Relaxed structures from a DFT study of atomic H adsorbed on amorphous Si2N2O with 1.7 NH2, 3.4 OH and 3.4 NH per nm²

They can include metastable forms and reference structures, such as a clean host or a free molecule. Learned potentials proposed many of the starting structures, and made any amorphous part.

A slab (H25N38O18Si35, net moment 1 μB), relaxed in r2SCAN+rVV10 with the first 43 atoms held:
116
Lattice="10.922 0 0 0.0679 10.7905 0 0 0 29" pbc="T T F"
H 0.708 9.594 5
H 10.115 7.177 5.79
N 0.896 10.101 5.853
H 7.609 5.787 5.981
H 4.85 7.588 6.139
H 3.106 3.447 6.18
H 0.412 4.178 6.151
H 6.426 8.573 6.28
H 3.903 5.499 6.486
H 7.761 3.693 6.649
O 9.733 1.228 6.785
H 4.053 0.94 6.923
N 7.094 8.241 6.956
Si 10.594 10.637 6.956
N 2.712 3.195 7.079
Si 4.576 6.609 7.206
Si 7.427 6.565 7.23
Si 10.137 7.73 7.165
N 9.49 9.339 7.226
N 7.232 0.273 7.261
Si 1.631 9.395 7.302
H 3.095 9.39 7.338
N 7.762 3.068 7.436
Si 1.142 3.917 7.402
H 6.286 0.528 7.525
Si 8.35 1.5 7.583
N 0.922 7.84 7.628
Si 3.59 1.934 7.909
Si 7.85 9.495 7.861
N 6.018 6.035 8.082
N 8.939 6.819 8.06
N 0.775 10.541 8.269
N 3.588 7.161 8.469
O 0.424 2.97 8.571
N 1.164 5.246 8.554
Si 1.85 6.815 8.665
O 4.874 2.335 8.835
O 2.588 1.441 9.069
Si 8.107 3.356 9.133
N 8.503 1.684 9.304
N 9.365 4.446 9.44
Si 9.002 6.091 9.548
Si 0.161 4.258 9.594
Si 1.458 0.439 9.61
N 7.653 9.658 9.612
Si 6.158 5.463 9.725
N 6.686 3.828 9.956
Si 3.829 7.174 10.19
Si 7.766 0.538 10.256
Si 5.563 2.566 10.292
O 10.33 6.607 10.299
N 2.098 7.254 10.347
O 2.447 10.029 10.269
N 7.521 6.308 10.384
O 4.794 5.888 10.496
N 0.436 1.041 10.89
N 6.264 1.107 10.966
Si 1.801 8.779 11.07
N 0.129 9.109 11.08
O 4.383 8.365 11.152
O 4.602 3.365 11.309
N 0.417 4.019 11.324
Si 7.958 9.213 11.321
N 8.797 10.729 11.537
Si 10.423 7.641 11.56
Si 10.466 10.618 11.691
Si 0.839 2.416 11.874
Si 8.001 6.422 12.017
N 8.82 7.916 11.981
N 2.457 2.235 12.339
Si 5.911 0.18 12.447
N 6.626 9.33 12.413
Si 3.693 3.371 12.622
Si 10.759 5.066 12.716
N 0.357 6.737 12.709
N 2.298 8.675 12.723
Si 3.969 8.978 12.665
N 4.299 10.683 12.747
N 8.975 5.157 12.779
O 3.196 4.817 13.132
O 10.9 2.15 13.262
N 6.838 6.437 13.259
O 10.718 10.478 13.316
Si 3.245 1.128 13.428
O 6.6 0.988 13.701
Si 6.426 8.092 13.688
Si 1.364 7.672 13.791
N 4.386 2.411 13.889
Si 7.667 5.058 13.929
O 6.815 3.704 14.015
N 4.768 8.222 13.961
Si 0.328 0.886 14.244
N 0.615 4.568 14.158
Si 6.015 2.32 14.445
H 4.241 7.493 14.439
N 2.013 0.673 14.523
Si 2.255 5.013 14.488
H 10.773 9.101 14.525
H 0.351 3.678 14.552
N 2.346 6.684 14.792
O 0.481 8.473 14.903
O 7.407 8.347 14.982
H 2.286 10.783 15.246
H 7.378 9.218 15.395
H 3.381 3.42 15.546
N 8.224 5.509 15.623
O 10.524 0.994 15.68
H 9.567 1.102 15.717
H 8.46 6.517 15.653
O 2.787 4.155 15.752
H 2.216 6.921 15.77
H 9.045 4.965 15.939
N 6.303 2.128 16.101
H 7.463 5.354 16.336
H 6.01 1.288 16.581
H 6.274 2.93 16.722

A slab (H25N38O18Si35, net moment 1 μB), relaxed in r2SCAN+rVV10 with the first 43 atoms held:
116
Lattice="10.922 0 0 0.0679 10.7905 0 0 0 29" pbc="T T F"
H 0.708 9.594 5
H 10.115 7.177 5.79
N 0.896 10.101 5.853
H 7.609 5.787 5.981
H 4.85 7.588 6.139
H 3.106 3.447 6.18
H 0.412 4.178 6.151
H 6.426 8.573 6.28
H 3.903 5.499 6.486
H 7.761 3.693 6.649
O 9.733 1.228 6.785
H 4.053 0.94 6.923
N 7.094 8.241 6.956
Si 10.594 10.637 6.956
N 2.712 3.195 7.079
Si 4.576 6.609 7.206
Si 7.427 6.565 7.23
Si 10.137 7.73 7.165
N 9.49 9.339 7.226
N 7.232 0.273 7.261
Si 1.631 9.395 7.302
H 3.095 9.39 7.338
N 7.762 3.068 7.436
Si 1.142 3.917 7.402
H 6.286 0.528 7.525
Si 8.35 1.5 7.583
N 0.922 7.84 7.628
Si 3.59 1.934 7.909
Si 7.85 9.495 7.861
N 6.018 6.035 8.082
N 8.939 6.819 8.06
N 0.775 10.541 8.269
N 3.588 7.161 8.469
O 0.424 2.97 8.571
N 1.164 5.246 8.554
Si 1.85 6.815 8.665
O 4.874 2.335 8.835
O 2.588 1.441 9.069
Si 8.107 3.356 9.133
N 8.503 1.684 9.304
N 9.365 4.446 9.44
Si 9.002 6.091 9.548
Si 0.161 4.258 9.594
Si 1.456 0.442 9.61
N 7.656 9.656 9.614
Si 6.159 5.464 9.727
N 6.686 3.828 9.956
Si 3.831 7.177 10.189
Si 7.769 0.537 10.257
Si 5.565 2.562 10.292
O 10.331 6.607 10.297
N 2.1 7.257 10.346
O 2.448 10.035 10.271
N 7.523 6.308 10.39
O 4.795 5.89 10.498
N 0.426 1.042 10.882
N 6.264 1.103 10.963
O 4.387 8.371 11.146
Si 1.802 8.782 11.068
N 0.131 9.109 11.073
O 4.605 3.357 11.313
N 0.42 4.019 11.32
Si 7.961 9.216 11.326
N 8.799 10.729 11.54
Si 10.427 7.642 11.556
Si 10.469 10.617 11.693
Si 0.825 2.413 11.872
Si 8.008 6.426 12.023
N 8.826 7.918 11.984
N 2.446 2.224 12.32
N 6.632 9.334 12.423
Si 5.917 0.186 12.452
Si 3.671 3.368 12.607
Si 10.764 5.063 12.707
N 0.362 6.736 12.701
N 2.302 8.676 12.72
Si 3.975 8.981 12.662
N 8.982 5.15 12.767
N 4.304 10.687 12.754
O 3.178 4.82 13.107
O 10.881 2.155 13.255
N 6.857 6.434 13.28
O 10.742 10.471 13.311
Si 3.225 1.122 13.422
O 6.604 1.019 13.688
Si 6.434 8.094 13.7
Si 1.367 7.673 13.784
N 4.342 2.421 13.897
O 6.78 3.685 13.927
Si 7.665 5.018 13.896
N 4.77 8.208 13.949
N 0.623 4.569 14.146
Si 0.296 0.899 14.251
Si 5.965 2.326 14.428
H 4.231 7.482 14.418
N 1.994 0.691 14.52
Si 2.255 5.018 14.473
H 10.777 9.1 14.535
H 0.273 3.767 14.651
N 2.357 6.688 14.787
O 0.477 8.458 14.903
O 7.391 8.368 15
H 2.206 0.061 15.286
H 7.434 9.272 15.328
H 3.265 3.345 15.47
O 10.428 0.933 15.65
N 8.284 5.244 15.603
O 2.833 4.173 15.733
H 8.887 6.073 15.683
H 2.205 6.922 15.763
H 9.95 1.747 15.919
H 8.848 4.372 15.908
N 6.042 2.116 16.105
H 7.524 5.351 16.286
H 6.947 2.011 16.55
H 5.412 2.627 16.707

A slab (H25N38O18Si35, net moment 1 μB), relaxed in r2SCAN+rVV10 with the first 43 atoms held:
116
Lattice="10.922 0 0 0.0679 10.7905 0 0 0 29" pbc="T T F"
H 0.708 9.594 5
H 10.115 7.177 5.79
N 0.896 10.101 5.853
H 7.609 5.787 5.981
H 4.85 7.588 6.139
H 3.106 3.447 6.18
H 0.412 4.178 6.151
H 6.426 8.573 6.28
H 3.903 5.499 6.486
H 7.761 3.693 6.649
O 9.733 1.228 6.785
H 4.053 0.94 6.923
N 7.094 8.241 6.956
Si 10.594 10.637 6.956
N 2.712 3.195 7.079
Si 4.576 6.609 7.206
Si 7.427 6.565 7.23
Si 10.137 7.73 7.165
N 9.49 9.339 7.226
N 7.232 0.273 7.261
Si 1.631 9.395 7.302
H 3.095 9.39 7.338
N 7.762 3.068 7.436
Si 1.142 3.917 7.402
H 6.286 0.528 7.525
Si 8.35 1.5 7.583
N 0.922 7.84 7.628
Si 3.59 1.934 7.909
Si 7.85 9.495 7.861
N 6.018 6.035 8.082
N 8.939 6.819 8.06
N 0.775 10.541 8.269
N 3.588 7.161 8.469
O 0.424 2.97 8.571
N 1.164 5.246 8.554
Si 1.85 6.815 8.665
O 4.874 2.335 8.835
O 2.588 1.441 9.069
Si 8.107 3.356 9.133
N 8.503 1.684 9.304
N 9.365 4.446 9.44
Si 9.002 6.091 9.548
Si 0.161 4.258 9.594
Si 1.456 0.444 9.61
N 7.648 9.66 9.611
Si 6.164 5.461 9.726
N 6.686 3.827 9.953
Si 3.831 7.158 10.188
Si 7.764 0.542 10.256
Si 5.563 2.567 10.289
O 10.329 6.615 10.296
N 2.104 7.257 10.347
O 2.451 10.026 10.264
N 7.52 6.309 10.39
O 4.793 5.876 10.493
N 0.434 1.045 10.886
N 6.261 1.109 10.961
Si 1.778 8.78 11.053
N 0.116 9.112 11.064
O 4.422 8.327 11.177
O 4.579 3.356 11.283
N 0.413 4.024 11.326
Si 7.959 9.218 11.314
N 8.794 10.733 11.537
Si 10.412 7.645 11.56
Si 10.465 10.626 11.689
Si 0.83 2.421 11.884
Si 7.998 6.416 12.034
N 8.812 7.923 11.98
N 2.447 2.221 12.351
N 6.625 9.348 12.417
Si 5.929 0.211 12.46
Si 3.682 3.365 12.603
Si 3.948 9.035 12.597
Si 10.737 5.077 12.726
N 0.363 6.751 12.702
N 2.301 8.691 12.703
N 8.967 5.18 12.786
N 4.312 10.698 12.768
O 3.193 4.824 13.09
O 10.877 2.149 13.26
N 6.85 6.498 13.29
O 10.738 10.469 13.306
Si 3.24 1.145 13.478
O 6.62 1.033 13.688
Si 6.52 8.137 13.705
O 6.757 3.745 13.823
Si 1.368 7.681 13.78
N 4.381 2.43 13.883
Si 7.671 5.076 14.014
N 4.746 8.258 14.016
N 0.637 4.578 14.143
Si 0.31 0.887 14.247
H 4.245 7.389 14.281
Si 6.031 2.39 14.39
Si 2.272 5.022 14.457
N 1.994 0.712 14.561
H 0.312 3.76 14.634
H 10.754 9.062 14.583
N 2.406 6.702 14.741
O 0.512 8.465 14.918
H 4.607 8.912 14.85
O 7.296 8.506 15.073
H 2.232 0.119 15.354
H 3.337 3.398 15.525
N 8.062 5.242 15.635
H 6.911 9.222 15.62
H 9.504 0.915 15.674
O 10.466 0.975 15.664
O 2.841 4.203 15.731
H 2.318 6.953 15.722
H 8.54 6.058 15.987
N 6.367 2.278 16.05
H 8.161 4.435 16.231
H 6.12 1.397 16.494
H 6.105 3.048 16.651

A slab (H25N38O18Si35, net moment 1 μB), relaxed in r2SCAN+rVV10 with the first 43 atoms held:
116
Lattice="10.922 0 0 0.0679 10.7905 0 0 0 29" pbc="T T F"
H 0.708 9.594 5
H 10.115 7.177 5.79
N 0.896 10.101 5.853
H 7.609 5.787 5.981
H 4.85 7.588 6.139
H 3.106 3.447 6.18
H 0.412 4.178 6.151
H 6.426 8.573 6.28
H 3.903 5.499 6.486
H 7.761 3.693 6.649
O 9.733 1.228 6.785
H 4.053 0.94 6.923
N 7.094 8.241 6.956
Si 10.594 10.637 6.956
N 2.712 3.195 7.079
Si 4.576 6.609 7.206
Si 7.427 6.565 7.23
Si 10.137 7.73 7.165
N 9.49 9.339 7.226
N 7.232 0.273 7.261
Si 1.631 9.395 7.302
H 3.095 9.39 7.338
N 7.762 3.068 7.436
Si 1.142 3.917 7.402
H 6.286 0.528 7.525
Si 8.35 1.5 7.583
N 0.922 7.84 7.628
Si 3.59 1.934 7.909
Si 7.85 9.495 7.861
N 6.018 6.035 8.082
N 8.939 6.819 8.06
N 0.775 10.541 8.269
N 3.588 7.161 8.469
O 0.424 2.97 8.571
N 1.164 5.246 8.554
Si 1.85 6.815 8.665
O 4.874 2.335 8.835
O 2.588 1.441 9.069
Si 8.107 3.356 9.133
N 8.503 1.684 9.304
N 9.365 4.446 9.44
Si 9.002 6.091 9.548
Si 0.161 4.258 9.594
Si 1.459 0.438 9.607
N 7.645 9.662 9.61
Si 6.161 5.465 9.724
N 6.687 3.829 9.955
Si 3.834 7.177 10.189
Si 7.76 0.54 10.256
Si 5.566 2.567 10.29
O 10.339 6.586 10.313
N 2.099 7.253 10.35
O 2.448 10.037 10.276
N 7.518 6.315 10.379
O 4.798 5.893 10.499
N 0.422 1.042 10.88
N 6.262 1.113 10.971
Si 1.811 8.779 11.073
N 0.138 9.109 11.076
O 4.377 8.372 11.151
O 4.575 3.378 11.274
N 0.434 4.01 11.34
Si 7.944 9.215 11.322
N 8.795 10.728 11.533
Si 10.412 7.653 11.552
Si 10.46 10.614 11.684
Si 0.849 2.387 11.871
Si 7.98 6.425 12.023
N 8.816 7.919 11.962
N 2.461 2.199 12.33
N 6.627 9.336 12.425
Si 5.923 0.185 12.464
Si 3.684 3.346 12.591
Si 10.695 5.1 12.611
N 8.966 5.152 12.713
N 0.344 6.74 12.715
N 2.305 8.67 12.729
Si 3.986 8.974 12.675
N 4.309 10.681 12.758
O 3.085 4.782 13.08
O 0.031 2.167 13.303
N 6.881 6.466 13.303
O 10.742 10.491 13.301
Si 3.263 1.118 13.451
O 6.607 1.012 13.703
Si 6.456 8.108 13.737
Si 1.348 7.695 13.786
N 4.384 2.434 13.876
O 6.789 3.729 13.851
Si 7.707 5.062 13.989
N 4.781 8.212 13.963
N 0.518 4.57 14.202
Si 0.346 0.86 14.272
H 0.368 3.557 14.299
Si 6.04 2.376 14.398
Si 2.3 5.019 14.487
H 4.276 7.49 14.464
N 2.033 0.689 14.557
H 10.683 9.038 14.6
N 2.282 6.663 14.807
H 10.86 5.003 14.939
O 0.469 8.465 14.917
O 7.4 8.407 15.033
H 2.265 0.089 15.344
H 3.335 3.35 15.51
N 8.378 5.214 15.538
H 7.259 9.238 15.513
H 9.566 0.864 15.747
O 10.528 0.96 15.695
O 2.778 4.118 15.726
H 2.244 6.937 15.783
H 8.457 6.149 15.924
N 6.335 2.258 16.062
H 8.129 4.539 16.249
H 6.269 1.347 16.506
H 6.021 2.983 16.695

A slab (H25N38O18Si35, net moment 1 μB), relaxed in r2SCAN+rVV10 with the first 43 atoms held:
116
Lattice="10.922 0 0 0.0679 10.7905 0 0 0 29" pbc="T T F"
H 0.708 9.594 5
H 10.115 7.177 5.79
N 0.896 10.101 5.853
H 7.609 5.787 5.981
H 4.85 7.588 6.139
H 3.106 3.447 6.18
H 0.412 4.178 6.151
H 6.426 8.573 6.28
H 3.903 5.499 6.486
H 7.761 3.693 6.649
O 9.733 1.228 6.785
H 4.053 0.94 6.923
N 7.094 8.241 6.956
Si 10.594 10.637 6.956
N 2.712 3.195 7.079
Si 4.576 6.609 7.206
Si 7.427 6.565 7.23
Si 10.137 7.73 7.165
N 9.49 9.339 7.226
N 7.232 0.273 7.261
Si 1.631 9.395 7.302
H 3.095 9.39 7.338
N 7.762 3.068 7.436
Si 1.142 3.917 7.402
H 6.286 0.528 7.525
Si 8.35 1.5 7.583
N 0.922 7.84 7.628
Si 3.59 1.934 7.909
Si 7.85 9.495 7.861
N 6.018 6.035 8.082
N 8.939 6.819 8.06
N 0.775 10.541 8.269
N 3.588 7.161 8.469
O 0.424 2.97 8.571
N 1.164 5.246 8.554
Si 1.85 6.815 8.665
O 4.874 2.335 8.835
O 2.588 1.441 9.069
Si 8.107 3.356 9.133
N 8.503 1.684 9.304
N 9.365 4.446 9.44
Si 9.002 6.091 9.548
Si 0.161 4.258 9.594
Si 1.458 0.44 9.608
N 7.651 9.657 9.614
Si 6.162 5.465 9.728
N 6.686 3.828 9.954
Si 3.833 7.176 10.188
Si 7.765 0.536 10.254
Si 5.567 2.565 10.289
O 10.336 6.606 10.292
N 2.103 7.256 10.347
O 2.45 10.034 10.269
N 7.522 6.309 10.388
O 4.795 5.889 10.498
N 0.431 1.041 10.884
N 6.265 1.107 10.963
O 4.393 8.371 11.144
Si 1.802 8.781 11.065
N 0.132 9.107 11.07
O 4.599 3.36 11.302
N 0.419 4.019 11.323
Si 7.958 9.214 11.328
N 8.798 10.731 11.535
Si 10.421 7.64 11.552
Si 10.465 10.614 11.678
Si 0.831 2.416 11.869
Si 7.997 6.415 12.03
N 8.822 7.915 11.974
N 2.45 2.228 12.328
N 6.637 9.345 12.434
Si 5.926 0.193 12.456
Si 3.678 3.373 12.602
Si 10.745 5.072 12.709
N 0.363 6.742 12.702
N 2.307 8.684 12.717
Si 3.981 8.989 12.653
N 8.98 5.156 12.758
N 4.311 10.693 12.753
O 3.175 4.822 13.1
O 10.899 2.146 13.263
N 6.866 6.457 13.29
O 10.727 10.467 13.304
Si 3.242 1.132 13.425
O 6.609 1.042 13.684
Si 6.455 8.107 13.715
Si 1.372 7.676 13.776
N 4.359 2.429 13.89
O 6.733 3.767 13.944
N 4.773 8.213 13.948
Si 7.713 5.065 13.991
Si 0.327 0.875 14.232
N 0.607 4.575 14.154
Si 6.004 2.374 14.401
H 4.242 7.464 14.391
N 2.01 0.686 14.526
H 0.331 3.689 14.547
Si 2.248 5.015 14.463
H 10.778 9.092 14.518
N 2.355 6.684 14.777
O 0.49 8.47 14.899
O 7.341 8.528 15.021
H 2.298 10.784 15.235
H 3.332 3.373 15.44
H 7.727 7.786 15.501
N 8.299 5.295 15.57
H 4.351 9.687 15.551
H 9.537 0.868 15.653
O 10.494 0.961 15.659
O 2.823 4.154 15.714
H 9.262 5.586 15.667
H 2.229 6.929 15.753
N 6.291 2.179 16.071
H 8.065 4.614 16.278
H 6.186 1.247 16.447
H 5.919 2.855 16.722
